Relaxed structures from a DFT study of a regular Ga-O bond near the interface of amorphous SiO2 on β-Ga2O3(-201)

They can include metastable forms and reference structures, such as a clean host or a free molecule. Learned potentials proposed many of the starting structures, and made any amorphous part.

A reaction's end (Ga60H2O156Si33), relaxed in r2SCAN:
251
Lattice="10.5862 0 0 0.3246 10.5813 0 0 0 27.0751" pbc="T T T"
Ga 4.107 6.873 0.314
Ga 8.004 0.628 0.374
Ga 10.277 2.921 0.658
Ga 1.768 4.797 0.706
O 9.794 1.138 0.844
O 3.521 5.203 0.862
O 5.832 7.216 0.912
O 8.057 9.432 0.911
O 1.446 3.053 1.119
O 8.961 6.551 1.057
O 2.083 0.34 1.215
Ga 6.383 8.88 1.341
O 10.767 8.899 1.279
O 6.953 1.679 1.415
O 3.049 8.033 1.403
O 4.126 2.42 1.489
O 6.302 4.516 1.471
O 5.143 10.155 1.534
O 9.084 3.891 1.593
O 0.845 6.013 1.705
Ga 4.566 4.13 2.231
Ga 0.167 0.111 2.281
Ga 5.328 1.253 2.349
Ga 7.451 3.275 2.315
Ga 6.595 6.145 2.337
Ga 9.042 8.502 2.291
Ga 2.487 2.134 2.417
Ga 1.489 7.582 2.443
Ga 3.535 9.646 2.429
Ga 9.701 5.5 2.55
O 7.211 8.038 2.992
O 0.798 1.563 3.316
O 1.716 9.354 3.338
O 9.539 10.094 3.273
O 2.987 3.72 3.418
O 5.092 5.721 3.408
O 10.049 7.326 3.43
O 3.492 0.784 3.47
O 5.789 2.913 3.465
O 7.962 5.358 3.46
O 6.375 0.137 3.645
O 8.539 2.317 3.665
O 0.143 4.421 3.747
O 4.549 8.582 3.695
O 2.33 6.581 3.812
Ga 8.043 0.643 4.177
Ga 10.236 2.723 4.205
Ga 1.853 4.863 4.257
Ga 4.056 6.916 4.287
Ga 6.209 9.083 4.279
Ga 1.551 9.47 5.231
Ga 3.419 0.984 5.314
Ga 5.592 3.134 5.271
Ga 7.772 5.288 5.303
Ga 9.946 7.374 5.3
O 5.098 1.461 5.884
O 7.28 3.615 5.863
O 9.462 5.707 5.901
O 1.036 7.827 5.878
O 3.22 9.889 5.861
O 0.06 0.088 6.01
O 6.586 6.484 6.037
O 8.737 8.567 6.005
O 7.894 0.766 6.05
O 2.261 2.197 6.08
O 10.096 2.868 6.076
O 4.44 4.312 6.092
O 1.679 4.981 6.121
O 3.855 7.09 6.134
O 6.03 9.218 6.101
Ga 9.399 10.094 7.041
Ga 6.109 0.413 7.128
Ga 0.703 1.613 7.074
Ga 8.305 2.526 7.059
Ga 2.893 3.725 7.122
Ga 10.499 4.619 7.122
Ga 5.059 5.852 7.114
Ga 2.075 6.732 7.121
Ga 7.214 7.986 7.126
Ga 4.236 8.853 7.132
O 9.508 1.269 8.059
O 1.107 3.381 8.148
O 3.281 5.469 8.134
O 5.459 7.617 8.126
O 7.638 9.745 8.098
O 4.858 10.403 8.112
O 6.784 1.945 8.152
O 8.942 4.019 8.168
O 0.519 6.161 8.155
O 2.687 8.267 8.15
O 1.698 0.553 8.339
O 6.1 4.793 8.331
O 8.252 6.892 8.329
O 10.412 9.025 8.295
O 3.913 2.661 8.389
Ga 5.601 3.125 8.945
Ga 7.776 5.221 8.945
Ga 9.93 7.359 8.902
Ga 1.509 9.463 8.897
Ga 3.391 0.986 8.976
Ga 9.338 1.433 9.877
Ga 0.957 3.522 10.008
Ga 3.157 5.571 9.982
Ga 5.309 7.757 9.984
Ga 7.454 9.93 9.971
O 4.819 6.073 10.516
O 7.01 8.221 10.47
O 9.173 10.344 10.467
O 5.916 0.522 10.645
O 0.408 1.865 10.551
O 2.648 3.92 10.612
O 2.004 6.825 10.701
O 4.2 9 10.746
O 3.13 1.102 10.803
O 5.568 3.355 10.799
O 10.359 4.708 10.83
O 7.628 5.329 10.81
O 9.8 7.456 10.771
O 1.353 9.524 10.768
O 8.345 2.498 11.061
Ga 0.485 6.254 11.677
Ga 2.668 8.37 11.661
Ga 1.462 0.792 11.785
Ga 5.783 5.021 11.833
Ga 7.954 7.265 11.799
Ga 10.127 9.258 11.775
Ga 6.431 1.988 11.86
Ga 8.785 4.234 11.88
Ga 4.82 10.524 11.894
Ga 3.564 2.889 12.024
O 10.445 0.259 12.685
O 4.777 1.659 12.736
O 6.363 6.604 12.661
Ga 9.159 1.522 12.794
O 8.602 8.769 12.758
O 2.948 10.073 12.769
O 7.504 0.909 12.92
O 1.956 2.329 12.9
O 4.21 4.517 12.86
O 1.438 5.188 12.946
O 0.739 7.872 12.862
O 8.995 5.961 12.958
O 3.606 7.388 12.964
O 6.963 3.748 13.118
O 9.718 3.199 13.23
O 5.78 9.487 13.199
Ga 3.087 5.774 13.6
Ga 5.342 7.782 13.642
Ga 0.868 3.575 13.681
H 2.827 10.025 13.728
Ga 7.492 9.974 14.064
Si 8.605 6.289 14.537
Si 0.668 7.794 14.497
Si 7.057 3.687 14.792
O 7.425 7.385 14.841
O 1.81 6.735 15.019
O 1.09 9.265 14.997
O 9.932 7.065 15.108
O 8.106 4.892 15.195
O 7.575 2.259 15.324
O 4.764 7.312 15.305
O 0.823 4.131 15.418
O 5.607 3.944 15.526
O 9.432 0.27 15.589
O 3.236 5.044 15.75
H 7.302 7.677 15.768
Si 1.618 5.391 15.982
Si 0.592 10.332 16.137
Si 7.963 0.88 16.163
O 1.33 0.964 16.371
Si 4.286 3.966 16.443
O 3.386 2.626 16.455
Si 4.799 7.965 16.742
O 3.879 9.31 16.9
O 6.718 0.267 17.106
O 6.363 8.348 17.121
Si 2.265 1.873 17.355
O 1.013 5.896 17.361
O 0.525 9.392 17.445
O 8.759 1.555 17.486
O 4.228 6.985 17.909
O 4.563 4.425 17.981
O 8.016 4.009 18.107
Si 6.71 9.626 18.094
O 1.406 2.866 18.309
O 3.129 0.953 18.352
Si 3.8 9.972 18.399
O 9.13 6.283 18.581
Si 8.387 2.535 18.671
Si 10.746 6.156 18.72
Si 4.891 5.809 18.794
O 6.487 6.058 18.792
Si 7.896 5.325 19.036
Si 0.959 9.072 18.966
O 5.324 9.813 18.969
O 7.97 9.296 19.066
O 2.543 9.315 19.196
O 0.698 7.529 19.338
O 7.061 2.064 19.5
O 9.699 2.64 19.634
Si 0.584 3.304 19.652
O 0.479 4.916 19.678
O 10.518 9.98 19.839
O 4.303 5.867 20.298
Si 8.977 9.669 20.288
O 7.935 4.877 20.591
Si 6.944 1.476 21.007
O 1.299 2.956 21.044
O 8.081 0.346 21.097
O 5.489 0.813 21.271
O 9.088 8.455 21.353
O 3.31 10.204 21.714
Si 4.383 5.52 21.899
O 7.337 2.664 22.031
Si 7.308 4.283 21.968
Si 4.122 0.761 22.131
O 3.508 2.233 22.069
O 5.739 4.661 22.099
Si 2.301 3.266 22.272
O 3.01 4.721 22.254
O 0.873 8.728 22.557
Si 9.814 8.596 22.799
Si 2.154 9.72 22.814
O 4.49 6.786 22.913
O 8.246 4.875 23.14
O 1.183 0.536 23.276
O 9.274 9.96 23.513
O 9.306 7.294 23.621
O 4.498 0.505 23.686
O 1.485 3.045 23.683
O 3.049 9.141 24.025
Si 8.245 6.157 24.131
O 6.706 6.573 24.258
Si 0.936 1.679 24.369
Si 5.203 7.142 24.36
O 5.53 8.733 24.567
Si 4.394 9.854 24.624
O 9.941 1.579 24.721
Si 8.997 0.234 24.886
O 8.693 5.732 25.612
O 4.267 6.694 25.587
O 7.682 0.737 25.653
O 1.695 1.385 25.787
O 9.923 9.714 25.933
O 4.092 10.402 26.122
O 10.78 7.23 26.3
O 1.8 9.345 26.339
Si 2.27 0.135 26.661
O 10.717 4.646 26.725
Si 0.359 8.774 26.702
Si 9.761 6.033 26.764

A reaction's end (Ga60H2O156Si33), relaxed in HSE06:
251
Lattice="10.5862 0 0 0.3246 10.5813 0 0 0 27.0751" pbc="T T T"
Ga 4.096 6.835 0.3
Ga 7.988 0.595 0.369
Ga 10.249 2.899 0.656
Ga 1.748 4.765 0.689
O 9.768 1.119 0.84
O 3.499 5.167 0.826
O 5.813 7.176 0.911
O 8.037 9.4 0.893
O 1.413 3.031 1.112
O 8.97 6.554 1.055
O 2.063 0.327 1.217
Ga 6.37 8.839 1.329
O 10.759 8.895 1.262
O 6.927 1.639 1.401
O 3.027 7.999 1.377
O 4.103 2.376 1.479
O 6.278 4.474 1.464
O 5.127 10.107 1.53
O 9.051 3.872 1.572
O 0.819 5.984 1.679
Ga 4.543 4.085 2.209
Ga 0.138 0.077 2.275
Ga 5.305 1.211 2.334
Ga 7.425 3.232 2.295
Ga 6.564 6.102 2.333
Ga 9.026 8.456 2.265
Ga 2.462 2.093 2.402
Ga 1.477 7.544 2.423
Ga 3.515 9.606 2.418
Ga 9.676 5.468 2.539
O 7.19 8.003 2.972
O 9.512 10.052 3.249
O 0.773 1.524 3.299
O 1.698 9.306 3.326
O 2.961 3.682 3.383
O 7.938 5.324 3.447
O 5.058 5.676 3.378
O 10.026 7.284 3.413
O 3.468 0.739 3.458
O 5.769 2.866 3.451
O 6.355 0.094 3.63
O 8.521 2.269 3.639
O 10.706 4.373 3.718
O 4.528 8.529 3.671
O 2.309 6.526 3.779
Ga 8.022 0.599 4.159
Ga 10.213 2.679 4.189
Ga 1.828 4.813 4.227
Ga 4.03 6.867 4.26
Ga 6.182 9.043 4.254
Ga 1.533 9.399 5.222
Ga 3.401 0.914 5.303
Ga 5.581 3.06 5.26
Ga 7.758 5.21 5.289
Ga 9.921 7.304 5.28
O 7.271 3.533 5.847
O 1.015 7.75 5.842
O 3.207 9.816 5.838
O 5.083 1.386 5.864
O 9.45 5.63 5.875
O 0.045 0.012 6.004
O 7.884 0.695 6.033
O 6.566 6.396 6.018
O 8.713 8.49 5.988
O 2.247 2.118 6.076
O 10.084 2.787 6.056
O 4.424 4.231 6.074
O 1.663 4.893 6.086
O 3.834 7.008 6.099
O 6.005 9.146 6.074
Ga 9.377 10.018 7.02
Ga 6.08 0.339 7.113
Ga 0.685 1.537 7.068
Ga 8.288 2.436 7.053
Ga 2.878 3.647 7.104
Ga 10.493 4.524 7.092
Ga 5.035 5.771 7.089
Ga 2.064 6.646 7.073
Ga 7.183 7.905 7.092
Ga 4.216 8.78 7.117
O 9.482 1.196 8.068
O 6.76 1.857 8.143
O 1.082 3.291 8.14
O 8.935 3.929 8.136
O 3.245 5.389 8.1
O 0.516 6.065 8.109
O 5.428 7.53 8.083
O 2.661 8.181 8.096
O 7.597 9.662 8.066
O 4.835 10.339 8.102
O 10.393 8.933 8.241
O 1.684 0.465 8.312
O 6.085 4.697 8.296
O 8.235 6.797 8.275
O 3.903 2.591 8.367
Ga 9.921 7.26 8.818
Ga 1.494 9.371 8.85
Ga 5.584 3.042 8.939
Ga 7.763 5.126 8.876
Ga 3.358 0.926 8.96
Ga 9.333 1.303 9.905
Ga 7.402 9.795 9.932
Ga 0.933 3.389 10.014
Ga 3.086 5.495 9.95
Ga 5.251 7.632 9.95
O 4.783 5.925 10.418
O 6.974 8.067 10.38
O 9.124 10.22 10.398
O 0.393 1.738 10.563
O 2.605 3.847 10.595
O 7.657 5.168 10.742
O 9.801 7.287 10.673
O 4.172 8.876 10.687
O 1.296 9.39 10.684
O 5.952 0.331 10.809
O 3.119 1.111 10.774
O 5.614 3.2 10.793
O 2.007 6.738 10.768
O 10.352 4.551 10.902
O 8.309 2.271 11.218
Ga 7.937 7.003 11.589
Ga 10.192 9.139 11.595
Ga 5.695 4.875 11.748
Ga 0.465 6.158 11.678
Ga 2.679 8.334 11.74
Ga 1.463 0.659 11.885
Ga 8.76 4.104 11.93
Ga 4.647 10.412 11.949
Ga 6.396 1.813 11.96
Ga 3.503 2.752 11.996
O 6.303 6.431 12.529
O 8.619 8.606 12.465
O 10.353 0.139 12.622
O 2.918 9.971 12.674
O 4.731 1.553 12.76
O 4.167 4.371 12.798
O 0.666 7.848 12.828
Ga 9.105 1.396 12.87
O 1.892 2.275 12.914
O 8.952 5.896 12.902
O 1.385 5.138 13.01
O 3.632 7.243 13.007
O 6.948 3.641 13.146
O 5.676 9.334 13.189
O 7.464 0.737 13.276
O 9.665 3.082 13.312
Ga 3.073 5.636 13.546
Ga 7.447 9.498 13.504
Ga 0.814 3.515 13.723
Ga 5.38 7.576 13.713
Si 8.391 6.484 14.375
O 7.274 7.649 14.43
Si 0.505 7.886 14.457
Si 6.967 3.829 14.793
O 9.703 7.234 15.001
O 0.8 9.386 14.956
O 7.845 5.158 15.14
O 1.595 6.864 15.069
H 8.416 9.757 15.215
O 0.741 4.171 15.435
O 4.778 7.308 15.421
H 7.953 9.172 15.375
O 7.612 2.531 15.521
O 5.484 4.002 15.464
O 3.126 5.172 15.609
O 9.353 0.551 15.682
Si 1.484 5.489 15.931
Si 0.541 10.478 16.115
O 1.256 1.13 16.327
Si 4.189 4.158 16.396
Si 8.149 1.349 16.457
O 3.257 2.852 16.488
Si 4.856 8.117 16.762
O 3.918 9.462 16.862
O 6.922 0.433 16.997
O 6.397 8.581 17.096
Si 2.163 2.033 17.346
O 0.943 5.907 17.37
O 0.53 9.586 17.448
O 8.942 1.84 17.755
O 4.525 4.689 17.892
O 4.289 7.253 18.034
Si 6.771 9.838 18.037
O 8.06 4.208 18.223
O 3.087 1.121 18.282
Si 3.835 10.163 18.329
O 1.286 2.945 18.363
O 9.179 6.453 18.747
Si 4.899 5.993 18.815
O 6.499 6.228 18.843
Si 0.212 6.284 18.764
Si 8.44 2.808 18.919
Si 1.017 9.232 18.945
O 5.386 10.145 18.868
O 8.001 9.517 19.048
Si 7.907 5.531 19.14
O 2.595 9.502 19.161
O 0.808 7.675 19.27
O 7.08 2.24 19.597
Si 0.631 3.478 19.756
O 0.598 5.091 19.761
O 10.56 10.099 19.845
O 9.705 2.922 19.909
O 4.325 5.918 20.326
Si 9.016 9.807 20.284
O 7.89 5.024 20.673
O 8.125 0.475 21.113
Si 6.963 1.579 21.081
O 1.412 3.07 21.082
O 5.519 0.901 21.318
O 9.115 8.57 21.323
O 3.341 10.306 21.737
Si 4.403 5.609 21.933
Si 7.304 4.377 22.043
O 7.348 2.759 22.109
Si 4.155 0.842 22.185
O 3.563 2.322 22.18
O 5.738 4.734 22.177
O 3.041 4.818 22.336
Si 2.355 3.357 22.354
O 0.902 8.813 22.539
Si 9.844 8.674 22.773
Si 2.179 9.804 22.818
O 4.528 6.896 22.912
O 8.276 4.941 23.19
O 1.203 0.614 23.282
O 9.299 10.024 23.498
O 9.34 7.364 23.579
O 4.553 0.542 23.72
O 1.495 3.114 23.731
O 3.068 9.213 24.024
Si 8.28 6.249 24.138
O 6.746 6.676 24.24
Si 0.943 1.735 24.391
Si 5.231 7.199 24.374
O 5.531 8.781 24.64
O 9.953 1.611 24.744
Si 4.407 9.908 24.652
Si 9.014 0.261 24.89
O 7.695 0.746 25.648
O 8.714 5.829 25.615
O 4.299 6.689 25.572
O 1.695 1.422 25.803
O 9.924 9.708 25.91
O 4.084 10.46 26.137
O 0.234 7.236 26.308
O 1.797 9.379 26.322
Si 2.26 0.164 26.667
O 10.698 4.638 26.711
Si 0.368 8.785 26.691
Si 9.79 6.05 26.775

A reaction's end (Ga60H2O156Si33), relaxed in HSE06:
251
Lattice="10.5862 0 0 0.3246 10.5813 0 0 0 27.0751" pbc="T T T"
Ga 4.094 6.853 0.301
Ga 7.984 0.618 0.364
Ga 10.248 2.922 0.661
Ga 1.746 4.786 0.697
O 9.765 1.142 0.837
O 3.496 5.189 0.837
O 5.809 7.203 0.909
O 8.033 9.425 0.894
O 1.414 3.05 1.113
O 8.962 6.572 1.057
O 2.06 0.341 1.209
Ga 6.366 8.865 1.329
O 10.756 8.91 1.263
O 6.925 1.667 1.395
O 3.026 8.02 1.376
O 4.099 2.404 1.48
O 6.275 4.503 1.464
O 5.123 10.134 1.526
O 9.051 3.897 1.576
O 0.815 6.009 1.681
Ga 4.541 4.112 2.214
Ga 0.136 0.102 2.273
Ga 5.303 1.238 2.329
Ga 7.422 3.259 2.292
Ga 6.561 6.13 2.333
Ga 9.021 8.483 2.268
Ga 2.46 2.12 2.406
Ga 1.474 7.569 2.423
Ga 3.511 9.632 2.414
Ga 9.673 5.495 2.545
O 7.186 8.031 2.971
O 9.509 10.08 3.247
O 0.767 1.552 3.297
O 1.694 9.333 3.321
O 5.765 2.896 3.447
O 2.957 3.709 3.391
O 7.935 5.354 3.448
O 5.056 5.706 3.383
O 10.021 7.312 3.416
O 3.461 0.766 3.454
O 6.351 0.123 3.623
O 8.517 2.298 3.637
O 10.706 4.402 3.723
O 4.524 8.558 3.669
O 2.306 6.554 3.783
Ga 8.017 0.628 4.155
Ga 10.207 2.708 4.189
Ga 1.826 4.842 4.238
Ga 4.027 6.898 4.264
Ga 6.178 9.073 4.253
Ga 1.528 9.431 5.217
Ga 3.396 0.949 5.299
Ga 5.572 3.098 5.255
Ga 7.752 5.249 5.289
Ga 9.918 7.337 5.284
O 7.262 3.573 5.839
O 1.01 7.785 5.845
O 3.2 9.851 5.831
O 5.078 1.424 5.855
O 9.444 5.666 5.877
O 0.039 0.045 5.995
O 7.877 0.73 6.027
O 6.563 6.436 6.018
O 8.709 8.525 5.987
O 2.242 2.156 6.071
O 10.075 2.827 6.058
O 4.418 4.271 6.075
O 1.656 4.936 6.099
O 3.829 7.047 6.104
O 6.004 9.181 6.072
Ga 8.279 2.483 7.046
Ga 9.37 10.053 7.011
Ga 6.076 0.377 7.107
Ga 0.681 1.571 7.054
Ga 2.871 3.688 7.105
Ga 10.479 4.572 7.108
Ga 5.031 5.812 7.087
Ga 2.051 6.689 7.09
Ga 7.18 7.946 7.094
Ga 4.206 8.818 7.114
O 9.48 1.228 8.045
O 6.752 1.905 8.125
O 1.077 3.331 8.139
O 8.914 3.978 8.137
O 3.249 5.433 8.111
O 0.493 6.121 8.119
O 5.427 7.571 8.084
O 2.647 8.23 8.095
O 7.595 9.704 8.07
O 4.822 10.38 8.076
O 1.67 0.505 8.312
O 6.075 4.747 8.303
O 8.224 6.844 8.29
O 10.373 8.982 8.257
O 3.894 2.631 8.362
Ga 5.577 3.085 8.928
Ga 7.748 5.178 8.901
Ga 9.9 7.314 8.853
Ga 1.477 9.414 8.859
Ga 3.356 0.959 8.951
Ga 9.345 1.339 9.866
Ga 5.269 7.681 9.945
Ga 7.392 9.857 9.939
Ga 0.947 3.425 10.009
Ga 3.118 5.535 9.962
O 6.979 8.131 10.412
O 9.107 10.281 10.449
O 4.802 5.988 10.472
O 0.391 1.78 10.574
O 2.616 3.89 10.6
O 4.16 8.928 10.636
O 5.891 0.427 10.693
O 2.001 6.786 10.72
O 9.768 7.361 10.72
O 1.258 9.426 10.699
O 3.101 1.148 10.758
O 5.598 3.283 10.782
O 10.357 4.627 10.832
O 7.631 5.256 10.773
O 8.342 2.394 11.09
Ga 0.477 6.204 11.642
Ga 7.918 7.117 11.691
Ga 2.662 8.394 11.674
Ga 10.137 9.178 11.679
Ga 5.727 4.938 11.808
Ga 1.472 0.685 11.882
Ga 6.369 1.886 11.872
Ga 8.786 4.162 11.853
Ga 4.654 10.46 11.899
Ga 3.504 2.804 11.998
O 6.328 6.512 12.626
O 8.57 8.662 12.625
O 10.368 0.179 12.656
Ga 9.134 1.477 12.724
O 4.727 1.593 12.728
O 2.937 9.998 12.655
O 4.166 4.43 12.826
O 0.654 7.833 12.839
O 1.904 2.298 12.908
O 8.951 5.887 12.924
O 3.59 7.287 12.934
O 7.475 0.883 13.029
O 1.378 5.149 12.96
O 6.92 3.667 13.134
O 5.745 9.358 13.072
O 9.678 3.14 13.244
Ga 3.04 5.692 13.536
Ga 5.283 7.686 13.617
Ga 0.822 3.535 13.7
Ga 7.458 9.754 13.66
Si 8.558 6.238 14.485
Si 0.581 7.796 14.468
Si 7.008 3.676 14.787
O 7.361 7.32 14.762
O 1.736 6.778 15.008
O 0.875 9.28 14.99
O 9.854 7.034 15.071
O 8.063 4.866 15.185
H 7.579 9.778 15.169
O 4.772 7.379 15.334
O 7.561 2.287 15.421
O 0.806 4.151 15.424
O 5.562 3.933 15.52
H 7.326 7.714 15.649
O 9.331 0.328 15.73
O 3.205 5.109 15.708
Si 1.575 5.439 15.956
Si 0.547 10.361 16.144
O 1.253 1.029 16.355
Si 8.117 1.161 16.428
Si 4.244 4.043 16.434
O 3.308 2.732 16.484
Si 4.822 8.059 16.747
O 3.896 9.393 16.906
O 6.885 0.352 17.115
O 6.386 8.471 17.104
Si 2.19 1.935 17.344
O 0.984 5.923 17.354
O 0.569 9.46 17.473
O 8.92 1.792 17.669
O 4.577 4.544 17.948
O 4.275 7.104 17.95
Si 6.758 9.717 18.088
O 8.062 4.153 18.21
O 3.094 1.033 18.317
O 1.323 2.884 18.336
Si 3.823 10.072 18.385
O 9.183 6.397 18.7
Si 4.915 5.899 18.803
Si 0.217 6.229 18.75
O 6.51 6.173 18.832
Si 8.442 2.732 18.86
O 5.369 9.985 18.923
Si 1.015 9.145 18.986
Si 7.92 5.473 19.127
O 7.988 9.372 19.085
O 2.592 9.411 19.22
O 0.798 7.594 19.337
O 7.092 2.178 19.57
Si 0.636 3.397 19.72
O 0.581 5.008 19.714
O 9.717 2.821 19.846
O 10.544 10.03 19.85
O 4.336 5.895 20.314
Si 9.005 9.729 20.303
O 7.919 4.988 20.666
O 8.105 0.411 21.103
Si 6.967 1.54 21.06
O 1.409 3.019 21.061
O 5.513 0.881 21.299
O 9.116 8.51 21.356
O 3.341 10.28 21.74
Si 4.41 5.578 21.921
Si 7.317 4.343 22.031
O 7.361 2.724 22.082
Si 4.158 0.816 22.18
O 3.561 2.295 22.178
O 5.748 4.703 22.154
Si 2.351 3.328 22.331
O 3.042 4.787 22.305
O 0.902 8.787 22.558
Si 9.846 8.639 22.801
Si 2.18 9.78 22.825
O 4.527 6.857 22.91
O 8.272 4.911 23.191
O 1.206 0.592 23.283
O 9.296 9.998 23.507
O 9.343 7.332 23.612
O 4.565 0.516 23.711
O 1.487 3.099 23.708
O 3.073 9.19 24.026
Si 8.274 6.215 24.147
O 6.739 6.645 24.24
Si 0.94 1.724 24.379
Si 5.226 7.175 24.372
O 5.532 8.757 24.638
O 9.948 1.605 24.723
Si 4.412 9.888 24.651
Si 9.007 0.259 24.886
O 7.689 0.755 25.64
O 8.699 5.8 25.629
O 4.291 6.678 25.574
O 1.692 1.422 25.794
O 9.917 9.723 25.922
O 4.081 10.453 26.13
O 10.799 7.247 26.303
O 1.79 9.381 26.318
Si 2.257 0.166 26.66
O 10.7 4.653 26.716
Si 0.36 8.794 26.694
Si 9.779 6.057 26.78
